Relaxed surfaces of AcTh3Ru4 (P21/m)

Miller indices refer to the conventional cell with roughly a = 7.8 Å, b = 4.0 Å, c = 11.9 Å, beta = 90.1°. A slab's termination, or an adsorbate's site, needn't be the most stable one. Unless it was free, the lattice is the bulk crystal's, which may come from another functional.

A (001) slab (2 Ac, 8 Ru and 6 Th atoms), relaxed in r2SCAN:
16
Lattice="3.9847 0 0 0 7.7833 0 0 0 24.9212" pbc="T T F"
Ac 0.996 0.99 7.809
Th 0.996 4.882 7.982
Ru 2.989 3.155 8.608
Ru 2.989 6.608 8.593
Ru 0.996 2.919 10.636
Ru 0.996 6.832 10.634
Th 2.989 0.97 11.105
Th 2.989 4.891 11.192
Th 0.996 2.911 13.729
Th 0.996 6.832 13.816
Ru 2.989 0.97 14.287
Ru 2.989 4.883 14.285
Ru 0.996 1.194 16.329
Ru 0.996 4.647 16.313
Th 2.989 2.92 16.939
Ac 2.989 6.812 17.112

A (21-1) slab (8 Ac, 32 Ru and 24 Th atoms), relaxed in r2SCAN:
64
Lattice="11.1397 0 0 -2.8638 12.2155 0 0 0 25.2001" pbc="T T F"
Ac 0.155 1.612 8.033
Ru 8.026 2.245 8.042
Th 5.66 1.958 8.079
Th 1.152 7.668 8.242
Th 6.926 7.55 8.347
Ru -1.242 8.199 8.316
Ru 3.245 2.783 8.43
Ru 3.87 7.832 8.359
Ac 5.408 11.162 8.539
Th 3.939 5.285 8.775
Ru 1.069 4.601 8.942
Th 9.76 5.123 8.888
Ru 2.329 10.308 8.88
Th -0.045 11.058 8.873
Ru 8.572 10.62 8.968
Ru 7.043 4.775 9.054
Ru 6.917 8.843 10.525
Ru 5.12 2.99 10.613
Ac 8.278 2.198 10.84
Ru 0.073 2.826 10.828
Th -1.479 8.338 11.004
Th 4.014 8.312 10.97
Th 2.609 2.335 11.079
Ru 1.204 8.922 11.103
Th 8.25 11.84 11.442
Ac 2.608 11.855 11.435
Th 6.849 5.672 11.487
Ru 5.584 11.145 11.455
Th 1.237 5.787 11.647
Ru 9.799 5.219 11.782
Ru 3.822 5.298 11.789
Ru -0.275 11.357 11.754
Ru 8.287 3.385 13.446
Ru 4.191 9.444 13.411
Ru -1.787 9.523 13.418
Th 6.775 8.955 13.553
Ru 2.429 3.597 13.745
Th 1.164 9.07 13.713
Th -0.237 2.901 13.759
Ac 5.405 2.886 13.765
Th 8.268 0.191 14.121
Ru 6.809 5.819 14.098
Th 3.999 6.43 14.23
Th 9.491 6.404 14.196
Ac 2.598 0.328 14.36
Ru 7.94 11.916 14.372
Ru 2.893 11.752 14.587
Ru 1.095 5.899 14.675
Ru 0.97 9.967 16.146
Ru -0.559 4.122 16.232
Th 8.058 3.684 16.327
Ru 5.684 4.433 16.32
Th -1.747 9.618 16.312
Ru 6.944 10.14 16.258
Th 4.074 9.457 16.425
Ac 2.604 3.58 16.661
Ru 4.143 6.909 16.841
Ru 4.767 11.958 16.771
Ru 9.255 6.543 16.884
Th 1.087 7.191 16.853
Th 6.861 7.074 16.959
Th 5.217 0.568 17.121
Ru 2.851 0.281 17.158
Ac 10.722 0.914 17.168

A (212) slab (10 Ac, 40 Ru and 30 Th atoms), relaxed in r2SCAN:
80
Lattice="11.1397 0 0 -5.4513 13.1414 0 0 0 27.4179" pbc="T T F"
Ac 0.425 5.723 7.82
Th 5.708 6.076 7.985
Ru 8.094 6.997 8.015
Ru -0.807 8.61 8.177
Ru 4.306 9.12 8.199
Th 1.609 9.25 8.204
Th -3.833 9.4 8.212
Ru 3.314 6.569 8.46
Ru 2.773 1.083 9.018
Ac 5.75 1.72 9.106
Th 0.428 1.619 9.196
Th 4.363 11.377 9.154
Ru 9.086 0.767 9.347
Th -0.992 11.355 9.422
Ru -3.736 11.628 9.439
Ru 1.516 11.848 9.525
Ac 8.576 4.206 10.174
Th 2.99 4.259 10.307
Ru 0.305 4.704 10.476
Ru 5.62 4.805 10.494
Ru 1.608 7.294 10.535
Ru 7.054 7.379 10.521
Th -1.18 7.765 10.713
Th 4.344 7.909 10.814
Ru 5.57 13.109 11.412
Ru 0.279 13.118 11.708
Th 8.427 0.504 11.946
Ac 2.857 0.576 11.865
Th -3.993 10.178 11.873
Th 1.561 10.175 11.911
Ru -1.128 10.588 12.203
Ru 4.267 10.607 12.211
Ru -1.256 6.041 12.72
Th 0.06 2.995 12.832
Ac 5.678 2.995 12.891
Ru 4.312 6.007 12.912
Ru 2.619 3.674 12.974
Th 7.096 6.514 13.047
Th 1.509 6.53 13.076
Ru 8.655 3.46 13.211
Ru 2.735 12.047 14.207
Th -1.259 8.976 14.342
Th 4.294 8.992 14.371
Ru -2.369 11.833 14.444
Ru 7.078 9.499 14.506
Ac 5.712 12.511 14.527
Th 0.191 12.511 14.586
Ru 1.506 9.465 14.698
Ru 1.378 4.919 15.215
Ru 7.123 4.899 15.207
Th 8.414 1.861 15.472
Th -1.311 5.332 15.507
Th 4.243 5.328 15.545
Ac 2.844 1.789 15.553
Ru -0.029 2.388 15.71
Ru 5.82 2.397 16.006
Th 7.046 7.597 16.604
Th 1.43 7.742 16.705
Ru 4.335 8.127 16.897
Ru -1.357 8.213 16.883
Ru 5.77 10.702 16.923
Ru -0.054 10.803 16.941
Th -2.74 11.247 17.111
Ac 2.814 11.301 17.244
Ru -1.266 3.658 17.893
Ru 3.987 3.879 17.979
Th 1.242 4.151 17.995
Ru 7.755 1.598 18.071
Th 5.274 0.746 18.222
Ac -0.049 0.645 18.312
Th 7.027 4.13 18.264
Ru 2.928 1.282 18.4
Ru -3.064 8.938 18.958
Th 4.083 6.106 19.205
Th -1.359 6.256 19.214
Ru 7.084 6.387 19.219
Ru 1.057 6.896 19.241
Ru 3.295 8.509 19.403
Th 5.682 9.43 19.433
Ac -0.175 9.783 19.598

A (211) slab (8 Ac, 32 Ru and 24 Th atoms), relaxed in r2SCAN:
64
Lattice="11.1397 0 0 2.8377 12.2216 0 0 0 25.1398" pbc="T T F"
Ac 5.719 11.782 8.015
Ru 2.724 11.214 8.131
Th 11.511 11.711 8.091
Ru 4.081 5.303 8.336
Ru 10.146 5.653 8.308
Th 1.6 5.803 8.294
Th 7.066 6.04 8.294
Ru 9.156 10.69 8.317
Ac 5.773 2.358 8.602
Th 11.19 2.37 8.725
Th 9.979 8.26 8.697
Ru 6.995 8.592 8.759
Ru 2.531 2.909 8.904
Ru 8.816 3.087 8.892
Th 4.263 8.279 8.899
Ru 12.813 8.816 9.133
Ru 7.089 4.628 10.542
Ru 5.908 10.513 10.622
Ru 10.954 10.613 10.629
Th 4.274 5.1 10.938
Ac 2.908 11.231 10.927
Th 8.43 11.169 10.925
Ru 1.393 4.546 10.988
Th 9.823 5.192 10.966
Ac 2.824 1.616 11.436
Th 8.362 1.665 11.4
Ru 5.81 2.182 11.511
Th 7.039 7.737 11.533
Ru 10.902 2.246 11.639
Th 12.609 7.767 11.567
Ru 4.425 8.203 11.716
Ru 9.612 8.246 11.773
Ru 4.366 3.976 13.367
Ru 9.552 4.019 13.424
Ru 3.075 9.975 13.5
Th 1.368 4.455 13.573
Th 6.938 4.484 13.606
Ru 8.168 10.039 13.629
Th 5.615 10.557 13.74
Ac 11.153 10.605 13.704
Ac 11.07 0.991 14.212
Th 5.547 1.053 14.215
Th 4.154 7.03 14.174
Th 9.704 7.121 14.202
Ru 12.584 7.676 14.152
Ru 3.023 1.608 14.511
Ru 8.069 1.709 14.518
Ru 6.888 7.594 14.598
Ru 1.164 3.405 16.007
Th 9.715 3.943 16.241
Ru 5.161 9.134 16.247
Ru 11.447 9.313 16.236
Ru 6.983 3.63 16.381
Th 3.998 3.962 16.443
Th 2.788 9.851 16.414
Ac 8.204 9.863 16.538
Ru 4.821 1.531 16.823
Th 6.911 6.182 16.846
Th 12.377 6.419 16.846
Ru 3.831 6.568 16.832
Ru 9.896 6.919 16.804
Th 2.466 0.51 17.049
Ru 11.253 1.008 17.009
Ac 8.258 0.44 17.125

A (21-2) slab (10 Ac, 40 Ru and 30 Th atoms), relaxed in r2SCAN:
80
Lattice="11.1397 0 0 5.4252 13.1301 0 0 0 27.4437" pbc="T T F"
Ac 5.668 10.895 7.818
Ru 13.341 9.626 8.047
Th 10.972 10.568 7.984
Th 12.547 7.216 8.184
Ru 9.568 7.564 8.188
Ru 4.422 7.954 8.216
Th 6.891 7.402 8.256
Ru 8.588 10.121 8.424
Ru 8.024 2.449 9.032
Th 5.727 1.81 9.145
Ac 11.32 1.945 9.122
Ru 12.622 5.009 9.345
Th 9.66 5.375 9.332
Ru 3.362 2.583 9.409
Th 4.238 5.269 9.352
Ru 6.847 4.865 9.654
Ac 13.8 12.42 10.152
Th 8.322 12.424 10.31
Ru 5.596 11.96 10.394
Ru 6.896 9.364 10.515
Ru 12.294 9.314 10.565
Ru 10.884 11.871 10.562
Th 4.079 8.874 10.721
Th 9.612 8.786 10.827
Ru 11.165 3.609 11.547
Ru 5.12 3.516 11.562
Ac 8.282 2.93 11.876
Th 6.814 6.446 11.93
Th 12.382 6.535 11.888
Th 2.568 3.012 11.951
Ru 9.704 6.026 12.173
Ru 3.932 6.097 12.245
Ru 15.184 10.582 12.715
Th 11.06 0.506 12.854
Ac 5.464 0.572 12.862
Ru 9.512 10.697 12.936
Th 6.76 10.141 13.035
Ru 7.862 13.103 13.032
Th 12.337 10.17 13.12
Ru 13.992 13.108 13.244
Ru 2.31 4.734 14.2
Th 3.965 7.672 14.323
Ru 8.44 4.739 14.412
Th 9.542 7.701 14.409
Ru 6.79 7.144 14.508
Ac 5.412 4.14 14.581
Th 10.956 4.205 14.59
Ru 12.258 7.26 14.728
Ru 12.37 11.745 15.199
Ru 6.598 11.816 15.271
Th 8.308 1.7 15.493
Th 9.488 11.396 15.514
Ac 2.594 1.781 15.568
Th 15.059 11.307 15.556
Ru 10.851 1.103 15.896
Ru 5.757 1.196 15.881
Th 6.69 9.056 16.617
Th 12.223 8.967 16.723
Ru 5.418 5.971 16.882
Ru 4.008 8.528 16.879
Ru 9.405 8.478 16.929
Th 7.98 5.417 17.134
Ru 10.706 5.882 17.05
Ac 2.502 5.422 17.292
Ru 9.455 12.977 17.789
Ru 7.514 2.129 18.035
Th 6.641 12.466 18.112
Th 12.064 12.572 18.091
Ru 14.82 12.833 18.099
Ac 10.696 2.766 18.322
Th 5.149 2.902 18.299
Ru 2.852 2.262 18.411
Ru 7.714 7.72 19.019
Ru 11.879 9.888 19.227
Th 9.41 10.44 19.188
Ru 6.733 10.278 19.255
Th 14.895 10.626 19.26
Ru 14.101 8.215 19.397
Th 5.33 7.273 19.46
Ac 10.634 6.947 19.626

A (31-1) slab (10 Ac, 40 Ru and 30 Th atoms), relaxed in r2SCAN:
80
Lattice="12.5467 0 0 3.8081 13.747 0 0 0 26.5932" pbc="T T F"
Ac 1.443 3.891 7.975
Ru 8.065 3.524 8.37
Th 7.117 1.213 8.543
Th 5.63 4.491 8.523
Ru 1.542 0.998 8.915
Th 10.783 2.056 9.035
Ru 10.9 4.593 9.003
Th 4.135 12.525 8.999
Ru 4.208 2.304 9.264
Ru 10.714 12.514 9.312
Ru 4.192 10.141 9.542
Ru 13.479 13.622 9.619
Th 9.627 9.901 9.69
Th 7.852 13.297 9.667
Ac 2.826 7.456 9.836
Ru 9.662 7.457 9.939
Ac 13.402 10.716 9.886
Ru 2.877 4.663 10.26
Ru 6.786 10.805 10.37
Th 6.626 8.11 10.546
Th 8.588 4.872 10.738
Ru 12.168 8.257 10.696
Ru 5.468 5.763 10.857
Ru 8.329 2.154 11.066
Th 12.283 5.651 11.08
Th 1.675 2.225 11.265
Ru 5.438 13.223 11.414
Th 5.402 2.794 11.645
Ru 11.165 3.289 11.558
Th 11.011 13.145 11.82
Ac 10.919 0.16 12.172
Ru 10.839 10.21 12.344
Ac 4.111 10.483 12.287
Ru 4.256 0.293 12.427
Ru 4.016 7.485 12.676
Th 9.75 7.864 12.831
Th 7.814 11.193 12.845
Ru 13.448 11.128 13.029
Ru 9.717 5.256 13.224
Th 2.909 5.26 13.29
Th 13.446 8.487 13.303
Ru 6.637 8.491 13.37
Ru 2.907 2.619 13.564
Th 8.54 2.555 13.749
Th 6.605 5.883 13.763
Ru 12.339 6.262 13.918
Ru 5.516 3.537 14.249
Ru 12.099 13.454 14.167
Ac 12.244 3.264 14.306
Ac 5.436 13.587 14.421
Th 5.344 0.602 14.774
Th 10.952 10.953 14.948
Ru 5.19 10.458 15.035
Ru 10.917 0.524 15.179
Th 14.68 11.522 15.329
Th 4.072 8.096 15.513
Ru 8.025 11.593 15.527
Ru 10.887 7.984 15.737
Ru 4.187 5.49 15.897
Th 7.767 8.875 15.855
Th 9.729 5.637 16.047
Ru 9.568 2.942 16.223
Ru 13.477 9.084 16.333
Ac 2.953 3.031 16.707
Ru 6.693 6.29 16.655
Ac 13.529 6.291 16.757
Th 8.502 0.45 16.926
Th 6.728 3.846 16.903
Ru 2.876 0.125 16.974
Ru 12.163 3.607 17.051
Ru 5.641 1.233 17.281
Ru 12.146 11.443 17.329
Th 12.22 1.222 17.594
Ru 5.455 9.154 17.59
Th 5.572 11.691 17.558
Ru 14.813 12.749 17.678
Th 10.725 9.256 18.07
Th 9.238 12.534 18.051
Ru 8.29 10.223 18.224
Ac 14.912 9.856 18.618

A (101) slab (4 Ac, 16 Ru and 12 Th atoms), relaxed in r2SCAN:
32
Lattice="3.9847 0 0 0 14.2272 0 0 0 28.6566" pbc="T T F"
Th 2.989 1.901 8.359
Ru 2.989 5.261 8.724
Th 0.996 6.843 9.206
Ac 2.989 10.857 9.315
Ru 0.996 3.469 9.385
Ru 2.989 14.07 9.837
Ru 0.996 12.231 10.818
Ru 2.989 7.573 10.869
Th 0.996 1.16 11.214
Th 2.989 4.355 11.344
Ru 0.996 5.985 12.439
Ac 0.996 9.34 12.376
Th 2.989 12.654 12.816
Ru 2.989 1.838 13.164
Ru 0.996 14.115 13.991
Th 2.989 6.668 14.242
Th 0.996 3.291 14.414
Ru 2.989 10.071 14.666
Ru 0.996 8.121 15.493
Th 0.996 11.532 15.84
Ru 2.989 3.974 16.218
Ac 2.989 0.618 16.281
Th 0.996 5.604 17.313
Th 2.989 8.799 17.443
Ru 0.996 2.386 17.788
Ru 2.989 11.955 17.839
Ru 0.996 10.116 18.82
Ru 2.989 6.49 19.271
Ac 0.996 13.329 19.341
Th 2.989 3.116 19.451
Ru 0.996 4.698 19.933
Th 0.996 8.058 20.298

A (310) slab (10 Ac, 40 Ru and 30 Th atoms), relaxed in r2SCAN:
80
Lattice="11.8971 0 0 0.0122 14.2647 0 0 0 26.1394" pbc="T T F"
Ac 1.11 7.412 7.892
Th 4.887 0.285 8.067
Ru 7.414 0.102 8.324
Th 10.344 4.728 8.419
Ru 9.998 7.176 8.414
Th 7.231 11.777 8.454
Ru 4.196 12.026 8.763
Th 1.478 2.288 8.934
Ru 9.672 2.448 9.014
Ru 1.966 4.799 8.969
Th 4.658 9.284 9.175
Ru 7.801 9.362 9.225
Ac 10.465 13.89 9.237
Ru 2.221 14.186 9.188
Th 7.329 6.717 9.635
Ru 4.019 6.83 9.656
Ac 1.34 11.199 9.86
Th 4.646 4.148 10.05
Ru 7.776 4.25 10.149
Ru 9.812 11.163 10.2
Ru 4.184 1.584 10.428
Ru 1.904 8.504 10.473
Th 7.235 1.457 10.708
Th 10.55 8.611 10.708
Ru 7.785 13.029 10.913
Ru 9.975 6.047 11.004
Th 4.695 12.837 11.172
Th 1.263 5.863 11.288
Ru 1.976 3.182 11.506
Ac 10.546 3.041 11.676
Ru 4.092 10.018 11.827
Th 7.296 10.136 11.767
Ac 1.39 0.275 12.093
Th 4.591 7.4 12.347
Ru 9.902 0.095 12.364
Ru 7.834 7.389 12.524
Ru 4.113 4.713 12.849
Ru 1.963 11.69 12.806
Th 10.542 11.807 12.781
Th 7.306 4.693 12.852
Th 4.591 1.985 13.287
Ru 7.784 1.966 13.29
Ru 9.946 9.253 13.333
Th 1.367 9.137 13.358
Ru 4.076 13.555 13.615
Ru 1.996 6.584 13.776
Th 7.319 13.544 13.793
Ac 10.508 6.404 14.046
Ru 7.818 10.925 14.312
Th 4.613 10.807 14.373
Ac 1.351 3.638 14.463
Ru 9.922 3.497 14.633
Th 10.634 0.816 14.852
Th 7.215 8.106 14.967
Ru 1.922 0.632 15.135
Ru 4.124 7.914 15.226
Th 4.662 5.221 15.432
Th 1.359 12.332 15.431
Ru 7.713 5.094 15.712
Ru 10.005 12.44 15.667
Ru 2.097 9.781 15.94
Ru 4.121 2.428 15.991
Th 7.251 2.53 16.09
Ac 10.569 9.744 16.279
Ru 7.89 14.113 16.483
Th 4.58 14.227 16.505
Ac 1.445 7.053 16.902
Ru 4.109 11.581 16.914
Ru 9.688 6.757 16.951
Th 7.251 11.66 16.964
Ru 2.225 4.23 17.125
Ru 9.931 1.879 17.171
Th 10.419 4.39 17.206
Ru 7.713 8.917 17.377
Th 1.553 1.95 17.72
Th 4.678 9.167 17.685
Ru 1.912 13.767 17.726
Ru 4.483 6.576 17.815
Th 7.01 6.394 18.072
Ac 10.8 13.532 18.247

A (010) slab (6 Ac, 24 Ru and 18 Th atoms), relaxed in r2SCAN:
48
Lattice="7.7833 0 0 -0.0187 11.8971 0 0 0 25.7618" pbc="T T F"
Ru 0.171 6.992 7.739
Ac 6.808 10.118 7.69
Ru 3.498 1.424 7.825
Th 0.965 4.747 7.922
Th 5.068 4.851 7.875
Th 3.078 10.934 7.902
Ru 6.358 2.773 7.976
Ru 4.984 7.401 8.176
Ru 2.871 3.893 9.432
Ru 1.278 9.807 9.462
Ac 0.983 1.379 9.729
Th 2.883 7.325 9.681
Ru 4.706 9.81 9.804
Th 4.86 1.411 9.976
Th 6.896 7.199 10.121
Ru 6.819 4.074 10.285
Ru 1.146 7.77 11.668
Ac 6.828 10.54 11.815
Ru 3.015 1.921 11.853
Th 1.042 4.552 11.856
Th 4.797 4.667 11.898
Th 2.952 10.505 11.851
Ru 6.597 2.022 12.09
Ru 4.879 7.766 12.103
Ru 2.885 4.131 13.659
Ru 1.167 9.875 13.672
Ac 0.936 1.357 13.947
Th 4.813 1.392 13.91
Th 2.968 7.23 13.863
Th 6.723 7.345 13.906
Ru 4.749 9.976 13.909
Ru 6.618 4.128 14.094
Ru 0.946 7.823 15.477
Th 0.869 4.698 15.641
Th 2.904 10.486 15.786
Ru 3.059 2.087 15.958
Ac 6.782 10.518 16.033
Th 4.882 4.572 16.08
Ru 6.487 2.09 16.3
Ru 4.894 8.004 16.33
Ru 2.781 4.496 17.586
Th 6.799 7.15 17.84
Ru 1.407 9.124 17.786
Th 4.687 0.963 17.86
Th 2.697 7.046 17.887
Ru 4.267 10.473 17.937
Ru 7.594 4.905 18.022
Ac 0.957 1.779 18.072

A (11-1) slab (8 Ac, 32 Ru and 24 Th atoms), relaxed in r2SCAN:
64
Lattice="8.7441 0 0 -1.8325 12.4121 0 0 0 29.2858" pbc="T T F"
Ru 4.737 8.38 7.9
Th 3.667 6.154 8.115
Ac 2.097 0.681 8.575
Th 2.714 9.683 8.638
Ru 0.939 7.194 8.872
Ru 3.337 3.996 9.219
Ru 8.006 1.536 9.543
Th 0.773 4.323 9.457
Ru 0.425 9.846 9.616
Th 7.261 7.101 9.665
Ac 6.33 10.749 10.056
Th 5.696 1.27 10.303
Ru 4.752 7.8 10.509
Ru 7.325 4.06 10.62
Ru 3.224 1.903 10.861
Ru 3.787 10.353 11.247
Th 4.815 4.875 11.423
Th 2.041 7.39 11.355
Th 1.282 11.145 11.839
Ru 2.251 4.347 11.993
Ru -0.482 8.337 11.982
Ac 0.44 1.599 12.141
Ru 6.299 2.546 12.877
Th -0.462 5.226 12.993
Th 5.674 8.127 13.029
Ru -1.028 10.87 13.17
Ru 2.941 8.845 13.683
Ac 4.652 11.731 13.656
Th 3.882 2.124 13.762
Ru 5.607 5.062 14.043
Ru 1.625 3.1 14.625
Th 0.337 8.646 14.629
Th 2.943 5.789 14.657
Ru 1.655 11.335 14.66
Ru 6.417 9.373 15.243
Th -0.603 12.311 15.524
Ac 7.372 2.703 15.63
Ru 0.338 5.589 15.603
Ru 4.308 3.564 16.116
Th 6.35 6.307 16.257
Th 3.742 9.208 16.293
Ru 5.725 11.888 16.409
Ac 4.673 0.423 17.145
Ru 3.762 6.098 17.304
Ru 1.029 10.087 17.292
Th 1.998 3.289 17.447
Th 1.239 7.045 17.931
Th 7.209 9.56 17.863
Ru -0.507 4.081 18.039
Ru 1.888 0.12 18.425
Ru 4.698 10.374 18.665
Ru 7.272 6.634 18.776
Th 8.16 0.752 18.983
Ac 5.694 3.685 19.23
Th 4.763 7.334 19.621
Ru 5.851 0.486 19.743
Ru 2.855 4.589 19.669
Th 2.507 10.112 19.828
Ru -0.057 10.439 20.067
Ru 2.341 7.241 20.414
Th 0.566 4.751 20.648
Ac 3.015 1.341 20.711
Th -0.388 8.281 21.171
Ru 7.287 6.054 21.386

A (311) slab (10 Ac, 40 Ru and 30 Th atoms), relaxed in r2SCAN:
80
Lattice="12.5467 0 0 -3.785 13.7534 0 0 0 26.4514" pbc="T T F"
Th 6.396 0.846 8.144
Ru 11.78 0.191 8.245
Ac 2.076 1.446 8.166
Th 9.13 11.783 8.377
Ru 2.369 12.045 8.587
Ru 8.896 1.408 8.866
Ru 9.02 9.417 9.031
Th 5.471 12.62 8.965
Th 3.51 9.473 9.144
Ru -0.235 12.894 9.19
Ac 10.224 6.821 9.267
Th -0.198 10.217 9.512
Ru 3.582 6.856 9.769
Ru 6.414 10.264 9.794
Ru 0.963 8.083 9.948
Th 4.729 4.349 10.01
Ru 4.801 1.702 10.073
Ru 10.098 3.93 10.11
Th 6.544 7.514 10.162
Ac 0.937 4.976 10.333
Ru 7.649 5.295 10.505
Th 11.479 1.702 10.576
Ru 2.202 2.511 10.846
Ru 7.907 12.792 10.796
Th 7.783 2.465 11.116
Th 2.233 12.722 11.14
Th -1.536 13.476 11.448
Ru 5.15 13.747 11.603
Ru 2.315 9.935 11.679
Ac 9.067 9.999 11.729
Th 5.363 10.759 12.202
Ru -0.309 11.006 12.2
Ru 9.07 6.994 12.318
Th 3.391 7.356 12.326
Ru 3.585 4.426 12.616
Ac -0.299 8.033 12.67
Th 10.298 4.737 12.79
Ru 6.449 8.052 13.01
Ru 10.366 2.11 13.121
Th 4.681 2.116 13.179
Ru 0.927 5.413 13.33
Th 6.611 5.407 13.272
Ru 1.059 13.224 13.441
Th 0.995 2.786 13.661
Ru 7.708 3.097 13.835
Ac 7.807 13.244 13.781
Th 7.902 0.167 14.125
Ru 2.223 0.529 14.134
Th 2.144 10.518 14.25
Ru 7.817 10.271 14.251
Ac -1.559 11.277 14.723
Ru 2.358 7.529 14.849
Ru 5.193 11.342 14.772
Th 9.044 7.801 15.003
Th 3.51 5.058 15.336
Th 5.274 8.555 15.311
Ru 9.09 5.012 15.606
Ru -0.399 8.485 15.655
Ru 3.644 2.228 15.947
Th -0.186 5.821 15.875
Ac 10.355 2.547 16.119
Th 4.749 0.009 16.289
Ru 1.195 3.593 16.342
Th 6.563 3.174 16.442
Ru 6.492 5.821 16.379
Ru 6.545 13.194 16.503
Ru 7.711 0.667 16.682
Ru 1.094 11.013 16.657
Th 7.706 11.059 16.939
Ac 1.069 0.702 17.184
Ru 7.743 8.382 17.261
Th 3.997 11.804 17.307
Ru -1.512 11.86 17.42
Th 2.037 8.657 17.486
Ru 2.397 6.115 17.586
Ru 5.138 9.232 17.865
Th -1.622 9.494 18.074
Ru -0.487 7.332 18.207
Ac 9.217 6.077 18.286
Th 4.897 6.677 18.308

A (011) slab (6 Ac, 24 Ru and 18 Th atoms), relaxed in r2SCAN with the first 24 atoms held:
48
Lattice="7.7833 0 0 -0.0187 12.5467 0 0 0 27.7388" pbc="T T F"
Th 2.904 7.807 11.443
Th 6.811 7.844 11.456
Ru 3.122 2.236 11.678
Ru 6.573 2.268 11.689
Ru 1.192 10.278 12.271
Ru 4.643 10.311 12.282
Th 0.954 4.703 12.505
Th 4.861 4.74 12.517
Ac 0.986 1 13.366
Th 4.841 1.008 13.368
Ru 0.97 7.662 13.496
Ru 4.845 7.683 13.503
Ru 2.919 3.598 14.236
Ru 6.795 3.619 14.243
Th 2.924 10.274 14.371
Ac 6.779 10.281 14.373
Th 2.904 6.541 15.222
Th 6.811 6.578 15.234
Ru 3.122 0.97 15.457
Ru 6.573 1.003 15.468
Ru 1.192 9.013 16.049
Ru 4.643 9.046 16.06
Th 0.954 3.437 16.283
Th 4.861 3.474 16.296
Ru 6.056 4.491 8.062
Ru 2.935 4.899 8.068
Th 4.893 6.697 8.515
Th 1.039 6.45 8.605
Ac 0.867 2.664 9.408
Th 4.777 2.818 9.589
Ru 0.933 8.635 9.689
Ru 4.659 8.769 9.712
Ru 6.885 4.951 10.462
Ac 6.736 11.477 10.497
Ru 2.916 4.827 10.616
Th 2.896 11.466 10.716
Th 4.85 12.362 17.023
Ru 4.849 6.454 17.123
Ac 1.01 12.351 17.242
Ru 0.879 6.33 17.277
Ru 3.106 2.512 18.027
Ru 6.831 2.646 18.05
Th 2.988 8.463 18.149
Ac 6.898 8.618 18.331
Th 6.726 4.831 19.133
Th 2.872 4.585 19.224
Ru 4.83 6.382 19.671
Ru 1.709 6.791 19.677
